Relaxed structures: FrPbF3

In FrPbF3, one Pb atom in 6 was replaced by Ga or Bi. All runs used one cell of 30 atoms, in which the atoms and the lattice relaxed.

FrPbF3 (R3c), relaxed in r2SCAN (VASP):
{"group": "R3c", "cell": {"a": 6.894, "c": 16.519}, "sites": [["F", "18b", 0.1378, 0.3573, 0.3262], ["Fr", "6a", 0, 0, 0.4986], ["Pb", "6a", 0, 0, 0.2485]]}

FrPbF3 (R3c), relaxed in PBEsol (VASP):
{"group": "R3c", "cell": {"a": 6.854, "c": 16.403}, "sites": [["F", "18b", 0.021, 0.467, 0.0074], ["Fr", "6a", 0, 0, 0.0003], ["Pb", "6a", 0, 0, 0.2518]]}

Ga substituting for Pb in FrPbF3 (R3c), 1 in 6, spin-polarized, relaxed in r2SCAN (VASP):
30
Lattice="-6.738 0 0 3.369 -5.8353 0 0 0 16.4967" pbc="T T T"
F -0.051 -5.727 0.173
F 1.616 -3.016 0.173
F -1.565 -2.928 0.173
Fr 0 0 0.25
Pb 0 -3.89 1.678
Fr -3.369 -1.945 2.889
F -1.896 -4.973 2.986
F 1.885 -4.991 2.986
F 0.01 -1.707 2.986
Ga 0 0 4.208
F -3.378 -4.111 5.418
F -5.241 -0.854 5.418
F -1.488 -0.87 5.418
Fr 0 -3.89 5.537
Pb -3.369 -1.945 6.74
F -1.775 -2.911 8.227
F -5.003 -2.843 8.227
F -3.329 -0.081 8.227
Fr 0 0 8.172
Pb 0 -3.89 9.619
F -1.626 -4.929 11.046
F 1.712 -4.779 11.046
F -0.086 -1.963 11.046
Fr -3.369 -1.945 11.032
Pb 0 0 12.455
F -3.275 -3.839 13.845
F -5.056 -1.08 13.845
F -1.776 -0.917 13.845
Fr 0 -3.89 13.913
Pb -3.369 -1.945 15.296

Ga substituting for Pb in FrPbF3 (R3c), 1 in 6, spin-polarized, relaxed in PBEsol (VASP):
30
Lattice="-6.7042 0 0 3.3521 -5.806 0 0 0 16.3858" pbc="T T T"
F -0.073 -5.712 0.175
F 1.631 -3.014 0.175
F -1.558 -2.887 0.175
Fr 0 0 0.254
Pb 0 -3.871 1.665
Fr -3.352 -1.935 2.866
F 1.859 -4.98 2.968
F -1.89 -4.926 2.968
F 0.031 -1.706 2.968
Ga 0 0 4.176
F -3.384 -4.099 5.384
F -1.463 -0.881 5.384
F -5.21 -0.826 5.384
Fr 0 -3.871 5.498
Pb -3.352 -1.935 6.688
Fr 0 0 8.106
F -1.797 -2.934 8.174
F -4.994 -2.782 8.174
F -3.264 -0.09 8.174
Pb 0 -3.871 9.552
Fr -3.352 -1.935 10.939
F -1.58 -4.942 10.977
F 1.717 -4.704 10.977
F -0.137 -1.967 10.977
Pb 0 0 12.369
Fr 0 -3.871 13.808
F -3.22 -3.835 13.756
F -5.063 -1.1 13.756
F -1.773 -0.872 13.756
Pb -3.352 -1.935 15.188

Ga substituting for Pb in FrPbF3 (R3c), 1 in 6, spin-polarized, relaxed in HSE06 (VASP):
30
Lattice="-6.7864 0 0 3.3932 -5.8772 0 0 0 16.6269" pbc="T T T"
F -0.053 -5.777 0.179
F 1.637 -3.034 0.179
F -1.584 -2.943 0.179
Fr 0 0 0.278
Pb 0 -3.918 1.652
Fr -3.393 -1.959 2.921
F -1.901 -4.995 2.99
F 1.883 -5.026 2.99
F 0.018 -1.733 2.99
Ga 0 0 4.227
F -3.414 -4.097 5.475
F -5.235 -0.872 5.475
F -1.531 -0.908 5.475
Fr 0 -3.918 5.556
Pb -3.393 -1.959 6.826
Fr 0 0 8.199
F -1.788 -2.96 8.304
F -5.062 -2.848 8.304
F -3.329 -0.069 8.304
Pb 0 -3.918 9.712
F -1.627 -4.984 11.145
F 1.737 -4.794 11.145
Fr -3.393 -1.959 11.094
F -0.11 -1.976 11.145
Pb 0 0 12.555
F -3.289 -3.869 13.96
Fr 0 -3.918 14.013
F -5.1 -1.094 13.96
F -1.791 -0.914 13.96
Pb -3.393 -1.959 15.394

Bi substituting for Pb in FrPbF3 (R3c), 1 in 6, spin-polarized, relaxed in r2SCAN (VASP):
30
Lattice="-6.9358 0 0 3.4679 -6.0066 0 0 0 16.2672" pbc="T T T"
F -0.265 -5.992 0.126
F 1.854 -3.24 0.126
F -1.589 -2.781 0.126
Fr 0 0 0.058
Pb 0 -4.004 1.567
Fr -3.468 -2.002 2.737
F 1.457 -5.174 3.105
F -1.741 -4.681 3.105
F 0.284 -2.158 3.105
Bi 0 0 4.146
F -3.754 -3.848 5.186
F -1.726 -1.327 5.186
F -4.924 -0.832 5.186
Fr 0 -4.004 5.552
Pb -3.468 -2.002 6.726
F -1.879 -3.222 8.169
F -5.319 -2.768 8.169
F -3.206 -0.016 8.169
Fr 0 0 8.235
Pb 0 -4.004 9.529
F -1.619 -5.205 10.902
F 1.85 -4.806 10.902
Fr -3.468 -2.002 10.881
F -0.231 -2.002 10.902
Pb 0 0 12.278
F -3.236 -4.003 13.656
Fr 0 -4.004 13.684
F -5.317 -1.202 13.656
F -1.851 -0.801 13.656
Pb -3.468 -2.002 15.031
